Relaxed point defects in SnNbO4 (Cm)

Each is one defect in a periodic cell, named by the atoms that it adds and removes. Nearby atoms may have rearranged, and its site needn't be the most stable one. Unless it was free, the lattice is the bulk crystal's, which may come from another functional.

One interstitial Ga atom (GaNb12O48Sn12, charge +3), loosely relaxed in r2SCAN:
73
Lattice="6.3296 -5.7474 6.2455 6.3296 5.7474 6.2455 -6.8898 -5.7474 6.2954" pbc="T T T"
O 1.148 -1.951 2.935
Nb 1.784 -0.094 2.998
Sn -1.084 -1.901 3.19
O 3.551 -0.122 3.765
O 1.634 -3.826 5.148
O 1.53 0.021 5.126
O -0.996 -1.849 5.228
O -2.806 -3.833 5.834
O 3.761 -1.914 5.802
O 3.156 1.912 5.783
Nb 3.53 -3.834 6.04
Nb 3.549 -0.049 6.043
Sn -0.283 -3.833 6.21
Sn 6.409 1.91 6.385
O 4.78 -3.83 7.516
O 4.764 0.193 7.527
O 4.767 3.638 7.526
O -1.888 -5.882 7.555
O -4.448 -5.672 7.562
O 2.211 -3.841 7.615
O -1.884 -1.792 7.553
O 2.25 -0.149 7.604
Nb 8.114 -1.823 9.246
O 7.477 0.034 9.187
Nb 1.47 -7.653 9.3
O 0.882 -5.743 9.268
O 5.94 -5.73 9.28
O -0.681 -3.837 9.254
O 0.88 -1.93 9.266
O 5.94 -1.934 9.284
Nb 1.469 -0.017 9.299
Nb 1.502 -3.835 9.352
Sn 5.216 -3.832 9.434
O 7.677 -3.832 9.401
Sn 5.244 -0.016 9.436
Nb 8.053 1.915 9.431
Sn -1.372 -5.712 9.468
Sn -1.371 -1.96 9.467
O -0.726 -7.633 9.666
O 5.878 1.915 9.68
O 3.297 -7.678 10.031
O 9.882 -1.799 10.011
O 3.296 0.018 10.029
O 9.916 1.908 10.043
O 3.324 -3.834 10.1
O 1.372 -7.644 11.371
O 1.285 -3.838 11.437
O 5.77 -3.835 11.423
Ga 7.655 -3.833 11.403
O 7.863 -1.939 11.373
O 1.372 -0.038 11.369
O -1.211 -9.582 11.515
O -1.36 -5.475 11.498
O -1.36 -2.2 11.497
O 5.33 -0.071 11.475
O 3.603 -5.693 12.053
O 3.601 -1.975 12.051
O 10.088 -0.007 12.051
Nb 3.204 -7.667 12.216
Nb 3.204 -0.001 12.215
Nb 9.881 -1.873 12.287
Sn -0.503 -7.664 12.42
Nb 3.074 -3.834 12.394
Sn -0.503 -0.008 12.415
Sn 5.808 -5.898 12.752
Sn 5.805 -1.771 12.755
O 1.884 -7.732 13.81
O 4.564 -3.83 13.781
O 1.975 -3.835 13.929
O 8.582 -1.787 13.851
O 7.191 -3.837 15.409
Sn 4.977 -3.835 15.722
O 5.603 -5.786 15.917

One interstitial Ga atom (GaNb12O48Sn12, charge +1), loosely relaxed in r2SCAN:
73
Lattice="6.3296 -5.7474 6.2455 6.3296 5.7474 6.2455 -6.8898 -5.7474 6.2954" pbc="T T T"
O 1.164 -1.899 3.059
Nb 1.783 0.074 3.062
Sn -1.055 -1.958 3.198
O 3.621 -0.317 3.796
O 1.719 0.366 5.049
O 1.568 -3.844 5.158
O -1.189 -2.272 5.251
O 3.961 1.914 5.709
O 3.458 -1.913 5.954
Sn -0.167 0.029 6.034
Nb 3.568 -0.006 5.973
Nb 3.52 -3.831 6.059
O -3.544 -3.834 6.155
Sn -6.763 -5.742 6.388
Sn -0.179 -3.835 6.429
O 4.819 -3.815 7.541
O 4.757 -0.056 7.544
O 2.163 0.09 7.541
O 4.764 3.879 7.544
O -4.396 -5.977 7.582
O -1.982 -5.294 7.662
O 2.322 -3.844 7.699
O -1.977 -2.375 7.661
Ga -3.253 -3.832 8.141
O 7.236 -3.83 9.025
O 0.84 -5.734 9.172
O 0.841 -1.934 9.168
O -0.688 -7.688 9.263
Nb 1.453 -7.665 9.26
Nb 8.114 -1.989 9.306
Nb 1.452 0 9.26
O 7.491 -0.022 9.297
O 5.949 1.914 9.266
Nb 1.46 -3.834 9.363
Sn 5.273 0.039 9.442
Nb 8.093 1.915 9.397
Sn -1.33 -5.805 9.496
Sn 5.205 -3.831 9.464
Sn -1.327 -1.864 9.496
O 5.857 -5.794 9.787
O -0.773 -3.835 9.812
O 5.855 -1.869 9.8
O 3.276 -7.683 10.003
O 9.954 -1.601 10.042
O 3.274 0.013 10.003
O 3.301 -3.831 10.122
O 9.929 1.915 10.087
O 1.291 -7.509 11.33
O 8.051 -2.275 11.294
O 1.291 -0.159 11.329
O 1.372 -3.836 11.397
O -1.221 -9.571 11.519
O -1.232 -5.967 11.529
O 5.392 -3.834 11.531
O -1.226 -1.711 11.529
O 5.138 0.352 11.497
Nb 3.157 -7.627 12.143
O 3.512 -5.764 12.14
O 3.511 -1.903 12.147
Nb 3.155 -0.039 12.143
Nb 9.901 -1.914 12.22
O 9.821 -0.004 12.201
Sn 6.162 -1.943 12.275
Sn -0.524 -3.835 12.44
Nb 3.219 -3.833 12.373
Sn -0.431 -7.673 12.639
O 1.945 -7.434 13.828
O 4.497 -3.839 13.823
O 8.498 -2.003 13.787
O 1.909 -3.836 13.902
O 5.641 -5.725 15.521
O 7.236 -3.833 15.556
Sn 4.964 -3.831 15.736

One interstitial Ga atom (GaNb12O48Sn12, charge +2, atomic moments summing to 0.8 μB), loosely relaxed in r2SCAN:
73
Lattice="6.3296 -5.7474 6.2455 6.3296 5.7474 6.2455 -6.8898 -5.7474 6.2954" pbc="T T T"
O 1.164 -1.89 3.035
Nb 1.787 0.076 3.044
Sn -1.052 -1.948 3.175
O 3.638 -0.305 3.779
O 1.732 0.377 5.017
O 1.459 -3.845 5.177
O -1.182 -2.296 5.231
O 3.976 1.914 5.718
O 3.398 -1.916 5.946
Sn -0.14 0.021 6.025
Nb 3.574 -0.016 5.952
Nb 3.407 -3.831 6.113
O -3.485 -3.834 6.154
Sn -0.278 -3.836 6.33
Sn -6.768 -5.72 6.391
O 4.759 -0.088 7.528
O 2.152 0.109 7.525
O 4.768 3.905 7.527
O -4.311 -5.98 7.579
O -1.855 -5.235 7.642
O 4.665 -3.808 7.592
O -1.848 -2.439 7.641
O 2.082 -3.843 7.656
Ga -3.212 -3.834 8.137
O 7.237 -3.83 8.99
Nb 1.463 -7.675 9.247
O 0.853 -5.736 9.214
O 0.853 -1.932 9.208
Nb 1.461 0.01 9.247
O 5.939 1.914 9.242
O -0.68 -7.702 9.259
Nb 8.119 -1.99 9.288
O 7.491 -0.03 9.271
Sn 5.275 0.03 9.418
Nb 8.084 1.915 9.368
Sn -1.304 -5.813 9.504
Nb 1.452 -3.834 9.46
Sn 5.217 -3.83 9.479
Sn -1.302 -1.857 9.503
O 5.863 -5.789 9.794
O -0.739 -3.836 9.846
O 5.861 -1.873 9.806
O 3.281 -7.648 9.994
O 9.972 -1.615 10.025
O 3.278 -0.02 9.995
O 3.303 -3.833 10.113
O 9.879 1.913 10.136
O 1.289 -7.536 11.344
O 8.063 -2.28 11.262
O 1.287 -0.134 11.343
O -1.233 -6.005 11.538
O 1.39 -3.833 11.462
O -1.224 -1.677 11.538
O 5.146 0.373 11.478
O -1.23 -9.568 11.556
O 5.404 -3.833 11.552
Nb 3.136 -7.616 12.132
O 3.541 -5.761 12.132
O 3.541 -1.906 12.138
Nb 3.133 -0.051 12.133
Nb 9.907 -1.905 12.199
O 9.773 0.002 12.197
Sn 6.187 -1.934 12.267
Nb 3.259 -3.834 12.387
Sn -0.551 -3.833 12.467
Sn -0.432 -7.695 12.644
O 2.034 -7.432 13.826
O 8.487 -2.021 13.77
O 1.924 -3.834 13.924
O 4.483 -3.84 13.86
O 5.648 -5.711 15.518
O 7.255 -3.832 15.58
Sn 4.939 -3.831 15.78
